Relaxed structures: Pnma La2TiO5(001) on Fd-3m Si(110)

1 cell of La2TiO5(001) on 2 of Si(110), with [010] along [1-10]; the film is strained by −1.2% and −2.0% in the plane and +1.9% along its normal. The learned potential PET-MAD placed the film on the substrate, for up to three pairs of terminations. DFT then relaxed up to 6 Å on each side of the interface, with the rest of the substrate held and the rest of the film rigid, and the same atoms of each slab alone.

The interface (4 H, 16 La, 40 O, 48 Si and 8 Ti atoms), relaxed in r2SCAN+rVV10:
116
Lattice="3.8403 0 0 0 10.862 0 0 0 60.48" pbc="T T F"
H 0.008 2.223 7.305
H 1.932 4.58 7.304
H 0.008 7.654 7.305
H 1.932 10.011 7.304
Si 1.927 0.02 8.52
Si 0.008 1.355 8.521
Si 1.927 5.451 8.52
Si 0.008 6.786 8.521
Si 0.006 2.723 10.421
Si 1.927 4.077 10.419
Si 0.006 8.154 10.421
Si 1.927 9.508 10.419
Si 1.922 0.004 12.334
Si 0.004 1.359 12.333
Si 1.922 5.435 12.334
Si 0.004 6.79 12.333
Si 0 2.716 14.248
Si 1.92 4.073 14.248
Si 0 8.146 14.248
Si 1.92 9.504 14.248
Si 1.92 0 16.168
Si 0 1.358 16.168
Si 1.92 5.431 16.168
Si 0 6.789 16.168
Si 0 2.716 18.088
Si 1.92 4.073 18.088
Si 0 8.146 18.088
Si 1.92 9.504 18.088
Si 1.92 0 20.008
Si 0 1.358 20.008
Si 1.92 5.431 20.008
Si 0 6.789 20.008
Si 0 2.716 21.928
Si 1.92 4.073 21.928
Si 0 8.146 21.928
Si 1.92 9.504 21.928
Si 1.92 0 23.848
Si 0 1.358 23.848
Si 1.92 5.431 23.848
Si 0 6.789 23.848
Si 0 8.226 25.719
Si 0 2.642 25.802
Si 1.921 3.998 25.761
Si 1.921 9.579 25.806
Si 0.001 6.763 27.5
Si 1.921 5.471 27.569
Si 0 1.397 27.828
Si 1.92 10.806 27.866
Si 1.92 9 29.534
Si 1.92 4.279 29.565
Si 0 7.624 29.632
Si 0 2.954 29.665
O 1.92 9.766 31.027
O 1.92 5.13 31.145
La 0 0.422 31.298
Ti 0.001 5.426 31.78
O 1.92 1.328 32.254
O 0.001 6.801 32.869
La 1.921 8.439 33.106
O 3.84 4.241 33.211
O 0.001 9.78 33.247
La 1.92 2.83 33.852
O 0 1.629 34.742
O 1.921 10.178 34.936
Ti 3.84 10.721 34.924
O 1.921 7.212 35.164
La 0.001 5.819 35.535
O 1.921 4.306 35.893
O 0.001 10.289 36.711
La 1.92 8.748 37.025
O 0.001 7.362 37.504
O 0.001 4.45 37.744
Ti 1.922 3.942 37.783
O 1.921 2.264 38.304
La 3.84 0.794 38.814
O 1.921 10.276 38.96
O 1.921 4.846 39.461
La 0 6.227 39.606
O 1.921 7.695 40.118
Ti 1.923 9.371 40.64
O 0.002 9.88 40.681
O 0.003 1.925 40.916
La 1.921 3.315 41.392
O 0.001 4.853 41.705
O 1.922 9.663 42.51
La 0.001 0.341 42.822
O 1.92 1.729 43.296
O 1.921 4.639 43.533
Ti 0.001 5.15 43.573
O 0.002 6.831 44.084
La 1.923 8.296 44.614
O 0.002 9.679 44.76
O 0.002 4.252 45.258
La 1.922 2.867 45.4
O 0.001 1.401 45.924
Ti 3.84 10.583 46.44
O 1.921 10.073 46.478
O 1.918 7.164 46.722
La 0 5.771 47.198
O 1.921 4.234 47.51
O 0.001 10.227 48.301
La 1.92 8.699 48.619
O 0 7.3 49.083
Ti 1.925 3.826 49.31
O 0 4.337 49.308
O 1.922 2.071 49.538
La 0.002 0.88 50.412
O 1.921 10.23 50.689
O 1.921 4.681 51.033
La 0.001 6.08 51.251
O 1.922 7.649 51.601
Ti 1.923 9.284 52.201
O 0.008 2.036 52.296
O 0.003 9.558 52.638
La 1.92 3.412 52.995
O 0.001 4.751 53.198

The strained slab of Pnma La2TiO5(001) alone (16 La, 40 O and 8 Ti atoms), relaxed in r2SCAN+rVV10:
64
Lattice="3.8403 0 0 0 10.862 0 0 0 35.84" pbc="T T F"
O 1.923 9.767 6.842
La 0.003 0.262 7.047
O 1.923 5.13 7.357
O 1.923 1.641 7.708
Ti 0.003 5.325 7.815
O 0.003 6.913 8.537
La 1.923 8.466 8.807
O 0.003 9.861 9.014
O 0.003 4.306 9.281
La 1.923 2.808 9.615
O 0.003 1.626 10.465
O 1.923 10.229 10.717
Ti 0.003 10.727 10.723
O 1.923 7.245 10.968
La 0.003 5.844 11.392
O 1.923 4.303 11.708
O 0.003 10.312 12.52
La 1.923 8.771 12.834
O 0.003 7.385 13.312
Ti 1.924 3.965 13.591
O 0.003 4.474 13.553
O 1.923 2.288 14.113
La 0.002 0.818 14.622
O 1.923 10.299 14.769
O 1.923 4.87 15.269
La 0.003 6.25 15.415
O 1.923 7.718 15.927
Ti 1.925 9.395 16.448
O 0.004 9.903 16.49
O 0.005 1.948 16.725
La 1.923 3.338 17.2
O 0.003 4.877 17.514
O 1.924 9.686 18.319
La 0.003 0.364 18.63
O 1.922 1.752 19.105
O 1.924 4.662 19.342
Ti 0.003 5.173 19.381
O 0.004 6.854 19.892
La 1.925 8.319 20.423
O 0.004 9.702 20.568
O 0.004 4.276 21.067
La 1.924 2.89 21.209
O 0.004 1.424 21.733
Ti 0.002 10.606 22.248
O 1.923 10.096 22.286
O 1.92 7.187 22.53
La 0.002 5.794 23.006
O 1.923 4.257 23.318
O 0.003 10.25 24.109
La 1.922 8.722 24.427
O 0.002 7.323 24.892
Ti 1.927 3.85 25.119
O 0.003 4.36 25.117
O 1.925 2.094 25.346
La 0.004 0.903 26.22
O 1.924 10.253 26.498
O 1.923 4.704 26.841
La 0.003 6.103 27.06
O 1.924 7.672 27.409
Ti 1.925 9.307 28.009
O 0.01 2.059 28.105
O 0.005 9.582 28.446
La 1.923 3.436 28.803
O 0.004 4.774 29.007

The interface (4 H, 16 La, 40 O, 48 Si and 8 Ti atoms), relaxed in r2SCAN+rVV10:
116
Lattice="3.8403 0 0 0 10.862 0 0 0 64" pbc="T T F"
H 0.008 2.223 7.097
H 1.932 4.58 7.097
H 0.008 7.654 7.097
H 1.932 10.011 7.097
Si 1.927 0.02 8.312
Si 0.008 1.355 8.313
Si 1.927 5.451 8.312
Si 0.008 6.786 8.313
Si 0.006 2.723 10.213
Si 1.927 4.077 10.211
Si 0.006 8.154 10.213
Si 1.927 9.508 10.211
Si 1.922 0.004 12.127
Si 0.004 1.359 12.125
Si 1.922 5.435 12.127
Si 0.004 6.79 12.125
Si 0 2.716 14.04
Si 1.92 4.073 14.04
Si 0 8.146 14.04
Si 1.92 9.504 14.04
Si 1.92 0 15.96
Si 0 1.358 15.96
Si 1.92 5.431 15.96
Si 0 6.789 15.96
Si 0 2.716 17.88
Si 1.92 4.073 17.88
Si 0 8.146 17.88
Si 1.92 9.504 17.88
Si 1.92 0 19.8
Si 0 1.358 19.8
Si 1.92 5.431 19.8
Si 0 6.789 19.8
Si 0 2.716 21.721
Si 1.92 4.073 21.721
Si 0 8.146 21.721
Si 1.92 9.504 21.721
Si 1.92 0 23.641
Si 0 1.358 23.641
Si 1.92 5.431 23.641
Si 0 6.789 23.641
Si 3.838 2.688 25.593
Si 1.918 4.054 25.555
Si 3.838 8.162 25.566
Si 1.918 9.524 25.577
Si 1.916 5.55 27.403
Si 3.836 1.319 27.522
Si 3.835 6.88 27.541
Si 1.916 10.791 27.573
Si 1.917 3.863 28.947
Si 3.837 2.706 29.499
Si 1.911 9.32 29.451
Si 3.831 7.945 29.631
O 1.907 10.345 30.799
La 3.826 0.526 31.689
O 1.905 1.605 32.641
O 3.824 0.842 34.348
Ti 1.896 1.557 34.436
O 1.896 3.221 35.105
La 3.818 4.797 35.493
O 1.898 6.084 35.627
O 1.902 0.644 36.16
La 3.821 10.206 36.365
O 1.9 8.805 36.87
Ti 1.899 7.064 37.239
O 3.818 6.572 37.3
O 3.818 3.666 37.529
La 1.899 2.27 37.97
O 3.819 0.709 38.307
O 1.899 6.755 39.115
La 3.818 5.214 39.43
O 1.899 3.829 39.908
O 1.899 0.917 40.149
Ti 3.819 0.408 40.187
O 3.819 9.593 40.709
La 1.897 8.123 41.218
O 3.818 6.742 41.365
O 3.819 1.313 41.865
La 1.898 2.694 42.011
O 3.819 4.162 42.523
Ti 3.821 5.838 43.044
O 1.899 6.347 43.086
O 1.901 9.253 43.321
La 3.819 10.644 43.796
O 1.899 1.32 44.11
O 3.819 6.13 44.915
La 1.899 7.67 45.226
O 3.818 9.058 45.701
O 3.819 1.106 45.938
Ti 1.898 1.617 45.977
O 1.899 3.298 46.488
La 3.821 4.763 47.019
O 1.9 6.146 47.164
O 1.899 0.719 47.663
La 3.82 10.196 47.805
O 1.899 8.729 48.329
Ti 1.897 7.05 48.844
O 3.819 6.54 48.882
O 3.816 3.631 49.126
La 1.898 2.238 49.602
O 3.819 0.7 49.914
O 1.898 6.754 50.724
La 3.818 5.186 51.076
O 1.898 3.767 51.492
O 1.899 0.882 51.713
Ti 3.822 0.358 51.775
O 3.818 9.474 52.041
La 1.898 8.101 52.708
O 3.818 6.803 52.872
O 3.82 1.304 53.408
La 1.899 2.617 53.507
O 3.818 4.176 53.802
Ti 3.818 5.78 54.592
O 1.898 6.458 54.622
O 3.819 5.589 56.367
O 3.806 8.34 56.439
La 1.894 7.273 56.843

The strained slab of Pnma La2TiO5(001) alone (16 La, 40 O and 8 Ti atoms), relaxed in r2SCAN+rVV10:
64
Lattice="3.8403 0 0 0 10.862 0 0 0 38.4" pbc="T T F"
O 1.895 1.372 7.145
La 3.815 10.71 7.267
O 1.895 9.927 8.385
O 3.815 1.25 9.041
Ti 1.895 1.742 8.993
O 1.895 3.47 9.423
La 3.815 4.931 10.172
O 1.895 6.247 10.268
O 1.895 0.887 10.743
La 3.815 10.301 10.865
O 1.895 8.973 11.633
Ti 1.895 7.211 11.901
O 3.815 6.688 11.953
O 3.815 3.73 12.144
La 1.895 2.298 12.645
O 3.815 0.749 12.939
O 1.895 6.813 13.751
La 3.814 5.272 14.066
O 1.895 3.886 14.544
Ti 3.815 0.466 14.823
O 1.895 0.974 14.784
O 3.815 9.65 15.345
La 1.893 8.18 15.854
O 3.815 6.8 16.001
O 3.815 1.37 16.501
La 1.894 2.751 16.647
O 3.815 4.219 17.159
Ti 3.817 5.895 17.68
O 1.896 6.404 17.721
O 1.897 9.31 17.956
La 3.815 10.701 18.432
O 1.895 1.377 18.745
O 3.816 6.187 19.55
La 1.895 7.727 19.862
O 3.814 9.115 20.337
O 3.815 1.163 20.573
Ti 1.895 1.674 20.613
O 1.895 3.355 21.124
La 3.817 4.82 21.655
O 1.896 6.203 21.8
O 1.895 0.776 22.299
La 3.816 10.253 22.441
O 1.895 8.786 22.965
O 3.815 6.597 23.518
Ti 1.893 7.107 23.48
O 3.812 3.688 23.762
La 1.894 2.295 24.238
O 3.815 0.758 24.55
O 1.894 6.811 25.36
La 3.814 5.244 25.712
O 1.894 3.824 26.128
O 1.895 0.939 26.349
Ti 3.818 0.415 26.411
O 3.815 9.532 26.677
La 1.894 8.158 27.344
O 3.815 6.86 27.508
O 3.816 1.361 28.044
La 1.895 2.674 28.142
O 3.814 4.233 28.438
Ti 3.814 5.838 29.228
O 1.894 6.515 29.258
O 3.816 5.646 31.003
O 3.802 8.397 31.075
La 1.89 7.33 31.479

The interface (4 H, 16 La, 40 O, 48 Si and 8 Ti atoms), relaxed in r2SCAN+rVV10:
116
Lattice="3.8403 0 0 0 10.862 0 0 0 61.44" pbc="T T F"
H 0.008 2.223 6.719
H 1.932 4.58 6.719
H 0.008 7.654 6.719
H 1.932 10.011 6.719
Si 1.927 0.02 7.935
Si 0.008 1.355 7.936
Si 1.927 5.451 7.935
Si 0.008 6.786 7.936
Si 0.006 2.723 9.835
Si 1.927 4.077 9.834
Si 0.006 8.154 9.835
Si 1.927 9.508 9.834
Si 1.922 0.004 11.749
Si 0.004 1.359 11.748
Si 1.922 5.435 11.749
Si 0.004 6.79 11.748
Si 0 2.716 13.662
Si 1.92 4.073 13.662
Si 0 8.146 13.662
Si 1.92 9.504 13.662
Si 1.92 0 15.583
Si 0 1.358 15.583
Si 1.92 5.431 15.583
Si 0 6.789 15.583
Si 0 2.716 17.503
Si 1.92 4.073 17.503
Si 0 8.146 17.503
Si 1.92 9.504 17.503
Si 1.92 0 19.423
Si 0 1.358 19.423
Si 1.92 5.431 19.423
Si 0 6.789 19.423
Si 0 2.716 21.343
Si 1.92 4.073 21.343
Si 0 8.146 21.343
Si 1.92 9.504 21.343
Si 1.92 0 23.263
Si 0 1.358 23.263
Si 1.92 5.431 23.263
Si 0 6.789 23.263
Si 1.92 3.987 25.135
Si 3.835 8.242 25.142
Si 3.84 2.647 25.231
Si 1.915 9.603 25.24
Si 3.835 6.62 26.841
Si 1.914 5.346 27.008
Si 1.916 0.097 27.213
Si 3.835 1.508 27.342
Si 0.017 8.208 28.432
Si 1.937 9.313 28.971
Si 3.819 3.232 29.133
Si 1.901 4.601 29.205
O 3.809 2.42 30.614
La 1.881 0.812 30.934
O 3.804 0.434 32.263
O 1.885 2.518 32.604
Ti 3.805 2.875 32.685
O 3.804 4.593 33.125
La 1.883 6.158 33.641
O 3.803 7.452 33.817
O 3.804 2.131 34.38
La 1.885 0.66 34.495
O 3.804 10.218 35.204
Ti 3.804 8.448 35.443
O 1.883 7.963 35.488
O 1.883 5.029 35.696
La 3.803 3.629 36.204
O 1.883 2.045 36.498
O 3.803 8.108 37.303
La 1.882 6.567 37.618
O 3.803 5.182 38.096
O 3.803 2.27 38.336
Ti 1.883 1.761 38.375
O 1.883 0.084 38.897
La 3.801 9.476 39.406
O 1.882 8.095 39.553
O 1.883 2.666 40.053
La 3.802 4.047 40.199
O 1.883 5.514 40.71
Ti 1.885 7.191 41.232
O 3.803 7.699 41.273
O 3.804 10.606 41.508
La 1.883 1.135 41.984
O 3.803 2.673 42.297
O 1.883 7.482 43.102
La 3.803 9.023 43.414
O 1.881 10.411 43.888
O 1.883 2.459 44.125
Ti 3.802 2.97 44.165
O 3.803 4.651 44.676
La 1.884 6.116 45.206
O 3.804 7.498 45.352
O 3.803 2.072 45.85
La 1.883 0.687 45.993
O 3.803 10.082 46.517
Ti 3.801 8.402 47.032
O 1.882 7.892 47.07
O 1.88 4.984 47.314
La 3.802 3.591 47.79
O 1.883 2.053 48.102
O 3.802 8.045 48.887
La 1.881 6.562 49.205
O 3.802 5.106 49.752
Ti 1.885 1.646 49.936
O 3.803 2.146 49.887
O 1.88 10.741 50.143
La 3.799 9.538 50.998
O 1.885 8.006 51.194
O 1.883 2.624 51.545
La 3.803 3.874 51.731
O 1.886 5.377 52.471
Ti 1.887 7.101 52.82
O 3.809 7.513 52.906
O 3.713 10.41 53.115
O 1.889 7.888 54.64
La 3.806 9.09 54.693

The strained slab of Pnma La2TiO5(001) alone (16 La, 40 O and 8 Ti atoms), relaxed in r2SCAN+rVV10:
64
Lattice="3.8403 0 0 0 10.862 0 0 0 38.4" pbc="T T F"
O 3.795 2.731 7.181
La 1.875 1.179 7.29
O 3.795 0.387 8.396
Ti 3.795 3.054 9.028
O 1.875 2.561 9.083
O 3.795 4.779 9.481
La 1.875 6.237 10.204
O 3.795 7.553 10.3
O 3.795 2.184 10.775
La 1.874 0.749 10.9
O 3.794 10.278 11.646
Ti 3.795 8.518 11.929
O 1.874 7.997 11.984
O 1.875 5.036 12.18
La 3.795 3.606 12.675
O 1.875 2.055 12.971
O 3.795 8.121 13.784
La 1.874 6.58 14.099
O 3.795 5.195 14.577
O 3.795 2.283 14.817
Ti 1.875 1.774 14.856
O 1.875 0.097 15.377
La 3.793 9.489 15.887
O 1.874 8.108 16.034
O 1.875 2.679 16.534
La 3.794 4.06 16.68
O 1.875 5.528 17.191
Ti 1.877 7.204 17.713
O 3.796 7.713 17.754
O 3.796 10.619 17.989
La 1.875 1.148 18.465
O 3.795 2.686 18.778
O 1.875 7.496 19.583
La 3.795 9.036 19.895
O 1.874 10.424 20.369
O 1.875 2.472 20.606
Ti 3.795 2.983 20.646
O 3.795 4.664 21.157
La 1.876 6.129 21.687
O 3.796 7.512 21.833
O 3.795 2.085 22.331
La 1.875 0.7 22.474
O 3.795 10.095 22.998
Ti 3.793 8.416 23.513
O 1.874 7.905 23.551
O 1.872 4.997 23.795
La 3.794 3.604 24.271
O 1.875 2.066 24.583
O 3.794 8.058 25.368
La 1.873 6.575 25.686
O 3.794 5.119 26.233
Ti 1.877 1.659 26.417
O 3.795 2.159 26.368
O 1.872 10.754 26.624
La 3.791 9.551 27.479
O 1.877 8.019 27.675
O 1.875 2.638 28.026
La 3.795 3.888 28.212
O 1.878 5.39 28.952
Ti 1.88 7.114 29.301
O 3.801 7.526 29.387
O 3.705 10.424 29.596
O 1.881 7.901 31.121
La 3.798 9.103 31.174
